Relaxed structures from a DFT study of these cases:
- MoCl5 adsorbed on a full inhibitor layer of butyltrihydroxysilane (bound by Si(nBu)(OH)3 + OH* → SiC4H11O3* + H2O; 3.6 per nm²) on amorphous Al2O3 with 7.2 OH per nm²
- the reaction [C4H10O3Si]H* + MoCl5 → [C4H10O3Si]MoCl4* + HCl at a full inhibitor layer of butyltrihydroxysilane (bound by Si(nBu)(OH)3 + OH* → SiC4H11O3* + H2O; 3.6 per nm²) on amorphous Al2O3 with 7.2 OH per nm²
- the reaction O-H* + MoCl5 → O-MoCl4* + HCl at a full inhibitor layer of butyltrihydroxysilane (bound by Si(nBu)(OH)3 + OH* → SiC4H11O3* + H2O; 3.6 per nm²) on amorphous Al2O3 with 7.2 OH per nm²
- the reaction MoCl5 → MoCl4* + Cl* at a full inhibitor layer of butyltrihydroxysilane (bound by Si(nBu)(OH)3 + OH* → SiC4H11O3* + H2O; 3.6 per nm²) on amorphous Al2O3 with 7.2 OH per nm²
- MoCl5 adsorbed on a full inhibitor layer of butyltrihydroxysilane (bound by Si(nBu)(OH)3 + OH* → SiC4H11O3* + H2O; 3.6 per nm²), less one molecule per cell, on amorphous Al2O3 with 7.2 OH per nm²
- the reaction O-H* + MoCl5 → O-MoCl4* + HCl at a full inhibitor layer of butyltrihydroxysilane (bound by Si(nBu)(OH)3 + OH* → SiC4H11O3* + H2O; 3.6 per nm²), less one molecule per cell, on amorphous Al2O3 with 7.2 OH per nm²
- the reaction [C4H10O3Si]H* + MoCl5 → [C4H10O3Si]MoCl4* + HCl at a full inhibitor layer of butyltrihydroxysilane (bound by Si(nBu)(OH)3 + OH* → SiC4H11O3* + H2O; 3.6 per nm²), less one molecule per cell, on amorphous Al2O3 with 7.2 OH per nm²

They can include metastable forms and reference structures, such as a clean host or a free molecule. Learned potentials proposed many of the starting structures, and made any amorphous part.

A slab (Al36C16Cl5H54MoO69Si4, net moment 1 μB), relaxed in r2SCAN+rVV10 with the first 52 atoms held:
185
Lattice="10.3634 0 0 -0.0736 10.699 0 0 0 32.5" pbc="T T F"
H 0.559 4.656 6
H 9.607 0.713 6.199
H 5.632 10.403 6.731
O 0.467 5.129 6.829
O 9.748 10.666 6.761
H 9.216 6.821 7.071
O 5.081 10.394 7.52
H 5.85 3.325 7.611
H 1.074 0.032 7.696
O 8.667 6.339 7.703
O 9.895 2.857 7.856
O 7.309 9.059 7.923
O 7.394 1.112 8.008
O 5.21 2.731 8.013
O 2.407 3.369 8.13
Al 9.449 4.684 8.081
Al 1.776 5.05 8.104
O 2.843 6.349 8.106
Al 8.641 10.293 8.097
O 1.708 0.529 8.281
Al 1.059 2.227 8.485
Al 5.694 1.061 8.626
O 7.882 4.029 8.639
O 9.609 8.793 8.656
Al 8.473 2.212 8.85
Al 5.698 9.097 8.78
Al 8.071 7.672 8.858
O 3.776 9.044 9.201
Al 3.864 3.176 9.336
O 0.419 4.942 9.326
O 9.387 0.712 9.424
Al 3.141 7.388 9.432
O 4.031 1.361 9.509
O 6.329 7.542 9.528
Al 2.936 10.63 9.5
O 5.972 10.427 9.972
Al 6.879 4.149 10.114
O 0.801 2.328 10.245
O 5.134 4.168 10.174
Al 10.305 8.272 10.16
O 1.593 7.613 10.329
O 9.011 7.104 10.36
O 7.605 2.534 10.503
O 2.728 4.054 10.619
Al 0.226 0.58 10.739
O 4.096 6.629 10.674
Al 0.954 4.024 10.781
O 1.936 10.629 10.955
O 7.274 5.504 11.122
Al 5.875 6.843 11.183
O 9.971 9.604 11.252
Al 4.009 4.947 11.604
Al 5.921 10.123 11.649
Al 8.884 5.942 11.717
O 10.039 4.549 11.95
Al 8.039 1.816 12.08
Al 1.989 7.258 12.075
O 9.762 1.334 12.197
O 6.39 8.428 12.181
O 4.407 10.51 12.5
O 6.945 0.541 12.562
O 2.482 5.644 12.573
O 5.23 5.981 12.625
O 4.527 3.562 12.739
O 0.26 7.416 12.657
Al 2.559 10.395 12.692
Al 10.091 9.124 12.901
O 2.728 8.524 13.057
O 7.677 3.119 13.202
O 2.298 1.447 13.276
O 0.881 10.223 13.542
O 8.591 5.928 13.552
Al 0.405 1.202 13.692
Al 3.497 2.587 13.792
Al 6.021 3.321 13.759
Al 9.604 4.35 13.808
Al 7.074 8.448 13.854
O 8.817 8.618 13.979
Al 5.271 0.197 14.083
O 0.268 2.903 14.315
Al 2.272 5.355 14.316
Al 5.132 6.127 14.329
Al 9.964 7.005 14.43
O 5.063 1.899 14.455
O 0.55 5.47 14.509
H 1.162 3.249 14.636
O 6.549 9.918 14.743
O 9.327 0.908 14.846
O 2.681 3.748 14.814
O 6.496 7.128 14.848
O 6.015 4.684 14.896
O 3.493 6.589 14.882
Al 2.809 8.343 14.924
O 3.72 10.041 14.874
O 0.982 8.032 15.153
Al 7.577 5.602 15.288
O 8.637 4.104 15.392
Al 7.964 10.643 15.563
Al 9.017 2.431 15.806
H 3.61 10.422 15.762
O 9.035 6.723 15.961
H 0.799 8.265 16.07
H 2.462 2.616 16.221
O 7.438 1.55 16.303
O 2.258 1.727 16.568
O 2.9 8.538 16.724
H 5.79 8.166 16.942
O 8.39 9.694 16.935
O 5.298 0.36 17.118
O 10.074 2.376 17.191
H 9.304 9.85 17.224
O 7.319 5.723 17.275
H 6.221 3.809 17.395
H 6.565 6.301 17.54
Si 8.918 6.272 17.529
O 5.318 7.558 17.53
H 1.466 10.074 17.478
Si 6.428 1.44 17.63
Si 1.03 1.554 17.648
H 9.935 4.183 17.599
O 0.669 10.615 17.594
H 4.679 3.059 17.664
H 4.739 10.587 17.825
C 5.71 3.093 18.041
O 9.886 5.072 17.996
Si 3.776 8.035 17.963
H 3.322 5.687 18.447
H 7.674 10.695 18.547
H 10.041 8.12 18.568
H 1.948 6.691 18.83
C 9.136 7.553 18.836
H 8.327 8.284 18.789
O 7.263 0.776 18.876
C 3.04 6.634 18.928
O 3.916 9.406 18.892
C 1.499 2.085 19.372
H 2.577 2.288 19.408
C 5.722 3.623 19.48
H 7.749 4.351 19.516
H 5.269 4.623 19.481
H 1.006 3.045 19.57
H 4.494 9.339 19.664
H 7.567 2.733 20.144
H 5.076 3.008 20.115
C 7.099 3.72 20.131
H 0.11 0.723 20.344
H 9.951 6.124 20.254
C 9.293 6.998 20.256
H 1.768 0.185 20.361
C 3.413 6.601 20.415
C 1.141 1.079 20.473
H 4.503 6.541 20.532
H 8.322 6.643 20.617
H 3.082 4.5 20.706
H 3.114 7.545 20.889
H 0.498 8.304 20.93
H 1.684 5.497 21.043
Cl 6.367 8.849 21.079
H 9.251 8.96 21.134
C 2.772 5.443 21.17
C 9.839 8.038 21.228
Cl 4.523 0.666 21.326
C 7.019 4.278 21.545
H 6.578 5.281 21.553
C 1.302 1.646 21.881
H 2.241 2.207 21.942
H 8.006 4.349 22.009
H 0.509 2.383 22.063
H 6.393 3.646 22.183
Cl 8.21 0.661 22.261
C 3.128 5.437 22.649
Mo 6.107 10.588 22.61
C 9.818 7.551 22.669
H 4.209 5.354 22.79
H 0.02 6.62 22.774
H 2.068 10.599 22.85
H 0.316 10.646 22.886
C 1.284 0.569 22.959
H 8.794 7.349 22.994
H 2.8 6.36 23.134
H 2.66 4.6 23.172
H 10.254 8.281 23.354
H 1.317 0.995 23.964
Cl 5.66 1.509 24.158
Cl 5.66 9.032 24.159

A slab (Al36C16Cl5H54MoO69Si4, net moment 1 μB), relaxed in r2SCAN+rVV10 with the first 52 atoms held:
185
Lattice="10.3634 0 0 -0.0736 10.699 0 0 0 32.5" pbc="T T F"
H 0.559 4.656 6
H 9.607 0.713 6.199
H 5.632 10.403 6.731
O 0.467 5.129 6.829
O 9.748 10.666 6.761
H 9.216 6.821 7.071
O 5.081 10.394 7.52
H 5.85 3.325 7.611
H 1.074 0.032 7.696
O 8.667 6.339 7.703
O 9.895 2.857 7.856
O 7.309 9.059 7.923
O 7.394 1.112 8.008
O 5.21 2.731 8.013
O 2.407 3.369 8.13
Al 9.449 4.684 8.081
Al 1.776 5.05 8.104
O 2.843 6.349 8.106
Al 8.641 10.293 8.097
O 1.708 0.529 8.281
Al 1.059 2.227 8.485
Al 5.694 1.061 8.626
O 7.882 4.029 8.639
O 9.609 8.793 8.656
Al 8.473 2.212 8.85
Al 5.698 9.097 8.78
Al 8.071 7.672 8.858
O 3.776 9.044 9.201
Al 3.864 3.176 9.336
O 0.419 4.942 9.326
O 9.387 0.712 9.424
Al 3.141 7.388 9.432
O 4.031 1.361 9.509
O 6.329 7.542 9.528
Al 2.936 10.63 9.5
O 5.972 10.427 9.972
Al 6.879 4.149 10.114
O 0.801 2.328 10.245
O 5.134 4.168 10.174
Al 10.305 8.272 10.16
O 1.593 7.613 10.329
O 9.011 7.104 10.36
O 7.605 2.534 10.503
O 2.728 4.054 10.619
Al 0.226 0.58 10.739
O 4.096 6.629 10.674
Al 0.954 4.024 10.781
O 1.936 10.629 10.955
O 7.274 5.504 11.122
Al 5.875 6.843 11.183
O 9.971 9.604 11.252
Al 4.009 4.947 11.604
Al 5.914 10.111 11.642
Al 8.881 5.952 11.726
O 10.048 4.562 11.955
Al 8.024 1.812 12.081
Al 1.983 7.26 12.085
O 9.749 1.329 12.193
O 6.394 8.436 12.201
O 4.4 10.512 12.477
O 6.904 0.548 12.582
O 2.48 5.641 12.573
O 5.229 5.976 12.621
O 4.523 3.543 12.711
O 0.26 7.423 12.674
Al 2.561 10.385 12.699
Al 10.089 9.125 12.905
O 2.733 8.52 13.068
O 2.287 1.453 13.242
O 7.645 3.114 13.179
O 0.884 10.223 13.537
O 8.598 5.944 13.556
Al 0.411 1.203 13.677
Al 6.011 3.335 13.73
Al 3.478 2.592 13.756
Al 9.652 4.39 13.806
Al 7.074 8.478 13.888
Al 5.293 0.224 14.034
O 8.818 8.629 13.996
O 0.29 2.913 14.305
Al 2.281 5.367 14.322
Al 5.128 6.137 14.326
O 5.043 1.914 14.474
O 0.564 5.501 14.532
Al 9.951 7.029 14.479
H 1.194 3.247 14.632
O 9.357 0.914 14.841
O 2.684 3.747 14.796
O 6.548 9.965 14.783
O 3.705 10.102 14.845
O 6.006 4.685 14.863
O 3.494 6.595 14.873
O 6.485 7.142 14.853
Al 2.817 8.352 14.948
O 0.982 8.051 15.19
O 8.676 4.112 15.345
Al 7.572 5.569 15.276
Al 8.046 0.014 15.595
H 3.458 10.528 15.684
Al 9.126 2.469 15.776
O 8.991 6.718 15.999
H 0.813 8.291 16.109
H 2.55 2.513 16.207
O 7.546 1.649 16.324
H 4.931 2.547 16.417
O 2.309 1.607 16.476
H 5.718 7.809 16.693
O 2.978 8.557 16.722
O 8.358 9.736 16.955
O 10.197 2.421 17.148
O 7.274 5.534 17.204
O 5.256 2.666 17.319
H 9.231 9.906 17.339
O 5.283 7.34 17.419
H 6.475 6.037 17.497
Si 1.112 1.548 17.623
H 10.015 4.244 17.621
Si 8.8 6.219 17.556
H 1.448 10.047 17.574
O 0.671 10.625 17.647
Si 6.569 1.783 17.673
O 6.096 0.218 17.943
H 6.783 10.301 17.917
O 9.86 5.107 18.044
Si 3.832 7.982 17.972
H 3.289 5.664 18.498
H 8.126 8.313 18.566
H 4.694 9.914 18.73
H 8.241 3.171 18.837
H 1.906 6.697 18.752
C 2.987 6.632 18.921
C 8.645 7.428 18.926
O 4.139 9.176 19.037
H 3.764 1.555 19.147
C 7.427 2.506 19.138
H 1.906 3.194 19.248
H 9.65 7.749 19.232
C 1.688 2.12 19.281
H 6.223 4.224 19.639
H 2.725 0.256 19.658
H 7.907 1.676 19.674
C 2.9 1.328 19.782
H 6.867 6.604 19.83
H 0.848 2.013 19.981
C 6.471 3.253 20.083
C 7.903 6.812 20.124
H 5.518 2.723 20.174
H 0.772 5.31 20.16
H 8.354 5.853 20.394
C 3.29 6.659 20.427
H 7.915 9.679 20.395
H 4.375 6.666 20.581
H 6.295 9.02 20.661
H 3.083 4.56 20.79
H 2.929 7.604 20.85
H 5.246 0.722 21.128
C 7.299 9.1 21.09
Cl 0.792 9.578 21.124
C 3.257 1.584 21.24
C 1.161 5.457 21.169
C 2.683 5.493 21.2
H 3.567 2.625 21.366
H 8.046 3.913 21.392
C 7.892 7.722 21.35
C 7.056 3.449 21.475
H 0.748 6.395 21.556
C 4.347 0.647 21.746
H 8.918 7.814 21.721
H 3.951 10.302 21.7
H 2.352 1.482 21.85
H 0.774 4.647 21.792
H 7.224 2.465 21.927
H 5.954 5.26 21.932
H 7.225 9.68 22.012
H 7.329 7.226 22.148
H 3.026 5.543 22.239
C 6.159 4.283 22.378
H 5.196 3.79 22.535
H 4.633 0.874 22.776
Cl 9.692 1.108 22.857
Mo 0.558 9.946 23.309
H 6.612 4.449 23.357
Cl 1.804 8.059 23.764
Cl 9.202 9.051 24.42
Cl 1.994 0.477 24.573

A slab (Al36C16Cl5H54MoO69Si4, net moment 1 μB), relaxed in r2SCAN+rVV10 with the first 52 atoms held:
185
Lattice="10.3634 0 0 -0.0736 10.699 0 0 0 32.5" pbc="T T F"
H 0.559 4.656 6
H 9.607 0.713 6.199
H 5.632 10.403 6.731
O 0.467 5.129 6.829
O 9.748 10.666 6.761
H 9.216 6.821 7.071
O 5.081 10.394 7.52
H 5.85 3.325 7.611
H 1.074 0.032 7.696
O 8.667 6.339 7.703
O 9.895 2.857 7.856
O 7.309 9.059 7.923
O 7.394 1.112 8.008
O 5.21 2.731 8.013
O 2.407 3.369 8.13
Al 9.449 4.684 8.081
Al 1.776 5.05 8.104
O 2.843 6.349 8.106
Al 8.641 10.293 8.097
O 1.708 0.529 8.281
Al 1.059 2.227 8.485
Al 5.694 1.061 8.626
O 7.882 4.029 8.639
O 9.609 8.793 8.656
Al 8.473 2.212 8.85
Al 5.698 9.097 8.78
Al 8.071 7.672 8.858
O 3.776 9.044 9.201
Al 3.864 3.176 9.336
O 0.419 4.942 9.326
O 9.387 0.712 9.424
Al 3.141 7.388 9.432
O 4.031 1.361 9.509
O 6.329 7.542 9.528
Al 2.936 10.63 9.5
O 5.972 10.427 9.972
Al 6.879 4.149 10.114
O 0.801 2.328 10.245
O 5.134 4.168 10.174
Al 10.305 8.272 10.16
O 1.593 7.613 10.329
O 9.011 7.104 10.36
O 7.605 2.534 10.503
O 2.728 4.054 10.619
Al 0.226 0.58 10.739
O 4.096 6.629 10.674
Al 0.954 4.024 10.781
O 1.936 10.629 10.955
O 7.274 5.504 11.122
Al 5.875 6.843 11.183
O 9.971 9.604 11.252
Al 4.009 4.947 11.604
Al 8.882 5.954 11.723
Al 5.927 10.121 11.653
O 10.043 4.558 11.956
Al 8.046 1.808 12.071
Al 1.973 7.251 12.079
O 9.771 1.338 12.202
O 6.379 8.424 12.2
O 4.414 10.513 12.507
O 6.975 0.521 12.558
O 2.472 5.635 12.574
O 5.234 5.958 12.619
O 4.514 3.546 12.712
O 0.246 7.411 12.664
Al 2.563 10.385 12.701
Al 10.077 9.12 12.904
O 2.732 8.509 13.056
O 7.655 3.117 13.172
O 2.285 1.449 13.256
O 0.884 10.209 13.534
O 8.583 5.936 13.555
Al 0.417 1.189 13.695
Al 6.008 3.311 13.709
Al 3.482 2.588 13.764
Al 9.623 4.372 13.8
Al 7.052 8.462 13.887
O 8.801 8.614 13.989
Al 5.241 0.198 14.107
O 0.264 2.902 14.329
Al 2.261 5.346 14.319
Al 5.111 6.125 14.316
O 5.05 1.91 14.454
O 0.543 5.489 14.531
Al 9.935 7.022 14.471
H 1.166 3.238 14.656
O 2.672 3.732 14.809
O 6.47 7.112 14.846
O 6.53 9.944 14.779
O 9.362 0.886 14.86
O 5.972 4.653 14.891
O 3.479 6.576 14.87
Al 2.791 8.341 14.921
O 3.648 10.104 14.85
O 0.954 8.047 15.17
O 8.638 4.103 15.342
Al 7.562 5.588 15.26
Al 7.966 10.669 15.598
H 3.4 10.511 15.7
Al 9.093 2.452 15.757
O 8.963 6.717 15.995
H 0.763 8.406 16.046
H 2.485 2.359 16.173
O 7.498 1.616 16.268
O 2.114 1.503 16.451
H 5.531 3.619 16.521
O 2.945 8.543 16.669
O 8.372 9.683 16.936
O 10.082 2.456 17.194
O 7.272 5.584 17.202
O 5.266 0.705 17.34
O 5.814 3.333 17.406
H 9.161 9.95 17.427
Si 6.44 1.81 17.531
H 3.734 5.877 17.502
Si 8.827 6.203 17.543
H 9.98 4.201 17.608
H 6.854 4.771 17.565
Si 1.036 1.657 17.7
H 5.857 8.352 17.689
H 5.267 10.512 17.739
O 9.878 5.08 18.025
O 0.622 0.113 18.103
Si 3.604 8.221 18.074
O 5.169 8.786 18.207
C 3.49 6.395 18.438
H 1.287 10.252 18.406
H 2.179 3.55 18.641
H 2.42 6.196 18.598
H 8.109 8.244 18.674
C 8.756 7.406 18.934
C 7.338 1.759 19.143
C 1.784 2.629 19.095
H 8.041 2.604 19.141
H 9.761 7.827 19.08
O 2.752 9.171 19.128
H 7.971 0.863 19.161
H 5.369 5.794 19.307
H 2.662 2.102 19.492
C 4.31 5.803 19.587
H 4.033 4.752 19.733
H 10.243 3.385 19.806
H 3.067 9.261 20.034
H 7.24 6.399 20.091
C 0.819 3.009 20.225
C 8.288 6.699 20.216
H 5.746 2.649 20.322
C 6.459 1.816 20.396
H 8.859 5.776 20.357
H 5.854 0.903 20.464
H 1.549 4.989 20.578
H 7.943 9.498 20.62
H 0.55 2.12 20.806
H 4.587 7.557 20.786
C 4.157 6.555 20.902
H 3.092 6.702 21.122
C 1.383 4.074 21.158
H 6.541 8.634 21.24
Cl 0.58 10.136 21.264
C 7.599 8.842 21.423
H 2.372 3.756 21.512
C 8.403 7.55 21.479
H 7.845 2.915 21.614
H 8.023 1.176 21.723
C 7.278 1.978 21.673
H 9.462 7.775 21.654
H 5.887 5.667 21.867
H 9.87 4.746 22.011
C 4.829 5.851 22.073
C 0.477 4.372 22.344
H 4.359 4.881 22.26
H 8.075 6.953 22.337
Cl 3.594 9.746 22.328
H 7.676 9.4 22.36
C 6.421 1.968 22.93
H 5.689 2.781 22.908
H 0.289 3.472 22.936
H 5.87 1.027 23.018
H 0.912 5.124 23.007
H 4.763 6.44 22.99
Mo 1.579 10.54 23.203
Cl 2.656 1.763 23.699
H 7.024 2.089 23.832
Cl 10.027 0.606 24.078
Cl 1.55 8.812 24.618

A slab (Al36C16H54O69Si4), relaxed in r2SCAN+rVV10 with the first 52 atoms held:
179
Lattice="10.3634 0 0 -0.0736 10.699 0 0 0 32.5" pbc="T T F"
H 0.559 4.656 6
H 9.607 0.713 6.199
H 5.632 10.403 6.731
O 0.467 5.129 6.829
O 9.748 10.666 6.761
H 9.216 6.821 7.071
O 5.081 10.394 7.52
H 5.85 3.325 7.611
H 1.074 0.032 7.696
O 8.667 6.339 7.703
O 9.895 2.857 7.856
O 7.309 9.059 7.923
O 7.394 1.112 8.008
O 5.21 2.731 8.013
O 2.407 3.369 8.13
Al 9.449 4.684 8.081
Al 1.776 5.05 8.104
O 2.843 6.349 8.106
Al 8.641 10.293 8.097
O 1.708 0.529 8.281
Al 1.059 2.227 8.485
Al 5.694 1.061 8.626
O 7.882 4.029 8.639
O 9.609 8.793 8.656
Al 8.473 2.212 8.85
Al 5.698 9.097 8.78
Al 8.071 7.672 8.858
O 3.776 9.044 9.201
Al 3.864 3.176 9.336
O 0.419 4.942 9.326
O 9.387 0.712 9.424
Al 3.141 7.388 9.432
O 4.031 1.361 9.509
O 6.329 7.542 9.528
Al 2.936 10.63 9.5
O 5.972 10.427 9.972
Al 6.879 4.149 10.114
O 0.801 2.328 10.245
O 5.134 4.168 10.174
Al 10.305 8.272 10.16
O 1.593 7.613 10.329
O 9.011 7.104 10.36
O 7.605 2.534 10.503
O 2.728 4.054 10.619
Al 0.226 0.58 10.739
O 4.096 6.629 10.674
Al 0.954 4.024 10.781
O 1.936 10.629 10.955
O 7.274 5.504 11.122
Al 5.875 6.843 11.183
O 9.971 9.604 11.252
Al 4.009 4.947 11.604
Al 8.881 5.954 11.723
Al 5.93 10.121 11.653
O 10.042 4.558 11.955
Al 8.048 1.808 12.071
Al 1.972 7.249 12.079
O 9.772 1.336 12.204
O 6.379 8.423 12.2
O 4.413 10.51 12.501
O 6.98 0.52 12.553
O 2.472 5.633 12.574
O 5.234 5.96 12.62
O 4.517 3.549 12.709
O 0.246 7.413 12.667
Al 2.561 10.381 12.704
Al 10.072 9.121 12.904
O 2.732 8.504 13.057
O 2.28 1.451 13.243
O 7.657 3.116 13.175
O 0.882 10.205 13.537
O 8.584 5.936 13.555
Al 0.415 1.184 13.701
Al 3.477 2.588 13.749
Al 6.009 3.31 13.71
Al 9.62 4.373 13.799
Al 7.05 8.463 13.887
O 8.799 8.613 13.992
Al 5.22 0.197 14.105
O 0.254 2.898 14.331
Al 2.263 5.341 14.318
Al 5.113 6.127 14.318
O 5.042 1.91 14.446
O 0.545 5.486 14.527
Al 9.94 7.02 14.469
H 1.158 3.235 14.653
O 2.664 3.723 14.801
O 6.472 7.113 14.848
O 6.507 9.944 14.771
O 3.612 10.118 14.834
O 9.349 0.877 14.864
O 5.975 4.654 14.894
O 3.48 6.571 14.874
Al 2.791 8.338 14.924
O 0.958 8.046 15.179
O 8.639 4.107 15.345
Al 7.567 5.594 15.266
Al 7.932 10.684 15.597
Al 9.089 2.452 15.75
H 3.322 10.561 15.653
O 8.981 6.706 15.997
H 0.757 8.422 16.045
H 2.454 2.28 16.102
O 2.058 1.422 16.339
O 7.479 1.641 16.251
H 5.549 3.684 16.492
O 2.97 8.54 16.672
O 8.263 9.688 16.948
O 10.085 2.424 17.185
O 7.286 5.598 17.214
O 5.226 0.771 17.321
O 5.806 3.384 17.383
H 9.063 9.906 17.444
Si 6.417 1.857 17.51
Si 8.854 6.186 17.545
Si 1.025 1.569 17.632
H 9.975 4.158 17.636
H 6.856 4.79 17.576
H 3.978 5.936 17.579
H 5.871 8.53 17.719
H 5.21 10.584 17.739
O 0.576 0.031 18.013
O 9.871 5.04 18.046
Si 3.623 8.263 18.086
O 5.153 8.913 18.238
H 1.213 10.181 18.391
C 3.641 6.446 18.491
H 2.21 3.419 18.633
H 2.594 6.138 18.617
H 8.035 8.149 18.691
H 9.769 8.049 18.802
C 8.851 7.45 18.88
C 1.866 2.452 19.028
H 7.985 0.954 19.143
C 7.303 1.812 19.129
O 2.703 9.17 19.131
H 7.954 2.698 19.161
H 2.777 1.911 19.313
H 5.538 6.176 19.491
C 4.477 5.97 19.681
H 4.39 4.88 19.772
H 0.013 3.124 19.922
H 2.939 9.161 20.06
C 0.968 2.693 20.245
H 5.615 2.56 20.275
H 7.864 6.197 20.348
C 8.756 6.837 20.283
H 5.864 0.83 20.406
C 6.392 1.79 20.362
H 9.613 6.178 20.449
H 7.59 9.479 20.405
H 0.723 1.735 20.721
H 1.816 4.581 20.775
C 4.091 6.605 21.012
H 4.327 7.677 20.985
H 3.006 6.528 21.153
H 6.567 8.278 21.18
C 1.594 3.629 21.272
C 7.505 8.832 21.28
C 8.689 7.879 21.398
H 9.621 8.455 21.402
H 7.638 2.995 21.626
H 2.559 3.222 21.596
H 7.977 1.28 21.718
C 7.16 2.009 21.66
H 5.896 6.019 22.063
H 10.101 4.299 22.166
C 4.811 5.961 22.189
H 7.424 9.473 22.16
H 4.546 4.904 22.265
H 8.644 7.357 22.359
C 0.696 3.874 22.477
H 5.456 2.623 22.849
C 6.276 1.903 22.894
H 5.834 0.906 22.973
H 0.484 2.941 23.006
H 4.557 6.44 23.136
H 1.152 4.565 23.188
H 6.837 2.093 23.811

A slab (Al36C16H54O69Si4), relaxed in r2SCAN+rVV10 with the first 52 atoms held:
179
Lattice="10.3634 0 0 -0.0736 10.699 0 0 0 32.5" pbc="T T F"
H 0.559 4.656 6
H 9.607 0.713 6.199
H 5.632 10.403 6.731
O 0.467 5.129 6.829
O 9.748 10.666 6.761
H 9.216 6.821 7.071
O 5.081 10.394 7.52
H 5.85 3.325 7.611
H 1.074 0.032 7.696
O 8.667 6.339 7.703
O 9.895 2.857 7.856
O 7.309 9.059 7.923
O 7.394 1.112 8.008
O 5.21 2.731 8.013
O 2.407 3.369 8.13
Al 9.449 4.684 8.081
Al 1.776 5.05 8.104
O 2.843 6.349 8.106
Al 8.641 10.293 8.097
O 1.708 0.529 8.281
Al 1.059 2.227 8.485
Al 5.694 1.061 8.626
O 7.882 4.029 8.639
O 9.609 8.793 8.656
Al 8.473 2.212 8.85
Al 5.698 9.097 8.78
Al 8.071 7.672 8.858
O 3.776 9.044 9.201
Al 3.864 3.176 9.336
O 0.419 4.942 9.326
O 9.387 0.712 9.424
Al 3.141 7.388 9.432
O 4.031 1.361 9.509
O 6.329 7.542 9.528
Al 2.936 10.63 9.5
O 5.972 10.427 9.972
Al 6.879 4.149 10.114
O 0.801 2.328 10.245
O 5.134 4.168 10.174
Al 10.305 8.272 10.16
O 1.593 7.613 10.329
O 9.011 7.104 10.36
O 7.605 2.534 10.503
O 2.728 4.054 10.619
Al 0.226 0.58 10.739
O 4.096 6.629 10.674
Al 0.954 4.024 10.781
O 1.936 10.629 10.955
O 7.274 5.504 11.122
Al 5.875 6.843 11.183
O 9.971 9.604 11.252
Al 4.009 4.947 11.604
Al 5.897 10.116 11.645
Al 8.882 5.951 11.723
O 10.044 4.56 11.947
Al 8.021 1.813 12.088
Al 1.988 7.256 12.082
O 9.748 1.33 12.189
O 6.385 8.448 12.211
O 4.394 10.513 12.515
O 6.899 0.542 12.588
O 2.482 5.638 12.573
O 5.238 5.975 12.613
O 0.261 7.41 12.648
Al 2.552 10.389 12.681
O 4.514 3.558 12.759
Al 10.099 9.114 12.896
O 2.729 8.532 13.061
O 7.651 3.116 13.19
O 2.319 1.423 13.326
O 0.879 10.226 13.519
O 8.597 5.935 13.553
Al 0.406 1.204 13.677
Al 3.507 2.581 13.831
Al 6.019 3.327 13.767
Al 9.645 4.379 13.798
Al 7.091 8.502 13.892
O 8.83 8.61 13.97
Al 5.342 0.215 14.054
O 0.306 2.921 14.274
Al 2.284 5.351 14.323
Al 5.146 6.135 14.313
Al 9.957 7.021 14.448
O 5.08 1.896 14.486
O 0.563 5.492 14.517
H 1.209 3.254 14.62
O 9.351 0.962 14.831
O 2.665 3.735 14.839
O 6.488 7.162 14.848
O 6.624 9.994 14.829
O 6.031 4.701 14.878
O 3.511 6.574 14.854
Al 2.825 8.316 14.928
O 3.895 9.947 14.956
O 0.982 8.039 15.134
Al 7.592 5.582 15.284
O 8.692 4.121 15.366
Al 8.103 0.048 15.645
Al 9.196 2.497 15.808
H 3.889 10.186 15.902
O 8.999 6.748 15.975
H 0.863 8.2 16.079
O 7.658 1.658 16.477
H 2.673 2.897 16.537
H 5.815 7.889 16.508
O 2.849 8.41 16.721
O 8.61 9.745 16.924
O 1.078 0.072 17.003
O 0.036 2.503 17.065
H 9.545 9.922 17.114
H 1.749 10.154 17.097
O 2.689 2.207 17.228
O 7.296 5.618 17.231
O 5.415 7.628 17.354
H 6.526 6.167 17.506
Si 8.838 6.301 17.545
H 4.567 2.049 17.561
H 10.122 4.38 17.563
Si 1.227 1.587 17.676
Si 4.009 8.386 17.84
O 5.412 2.42 17.858
Si 6.883 1.782 17.961
O 9.919 5.208 18.029
O 4.305 9.989 18.023
H 7.475 10.347 18.109
H 3.946 5.576 18.195
H 5.198 10.27 18.325
H 2.241 5.943 18.379
O 6.811 0.206 18.46
H 7.903 8.223 18.67
C 3.198 5.947 18.91
C 8.708 7.528 18.908
H 9.626 8.127 18.957
H 8.876 2.775 19.057
H 7.5 3.853 19.051
C 7.794 2.81 19.197
C 3.53 7.395 19.323
C 1.007 1.415 19.509
H 10.339 1.045 19.598
H 2.078 10.27 19.644
H 2.742 4.013 19.706
H 3.787 1.487 19.773
H 2.682 7.838 19.855
H 1.002 2.4 19.991
H 5.187 4.303 19.966
H 4.372 7.41 20.024
C 3.137 4.964 20.077
H 7.518 6.278 20.214
C 1.95 0.46 20.255
C 8.461 6.838 20.259
H 9.245 6.098 20.44
H 7.17 9.368 20.507
C 7.431 2.361 20.621
C 3.277 1.091 20.658
H 6.341 2.303 20.727
C 4.499 4.713 20.711
H 4.354 9.96 20.733
H 7.8 1.343 20.791
H 2.427 5.333 20.827
H 4.937 5.629 21.116
H 1.453 0.093 21.161
H 3.072 1.953 21.304
C 4.182 0.104 21.382
C 8.399 7.815 21.433
H 6.26 8.163 21.416
H 9.321 8.407 21.449
C 7.189 8.74 21.399
H 4.435 3.995 21.532
H 9.065 3.374 21.582
H 7.57 4.288 21.554
H 5.121 0.564 21.693
C 7.979 3.284 21.702
H 7.174 9.406 22.264
H 3.619 10.403 22.275
H 8.388 7.24 22.364
C 7.643 2.792 23.103
H 6.561 2.718 23.239
H 8.065 1.8 23.281
H 8.03 3.462 23.872
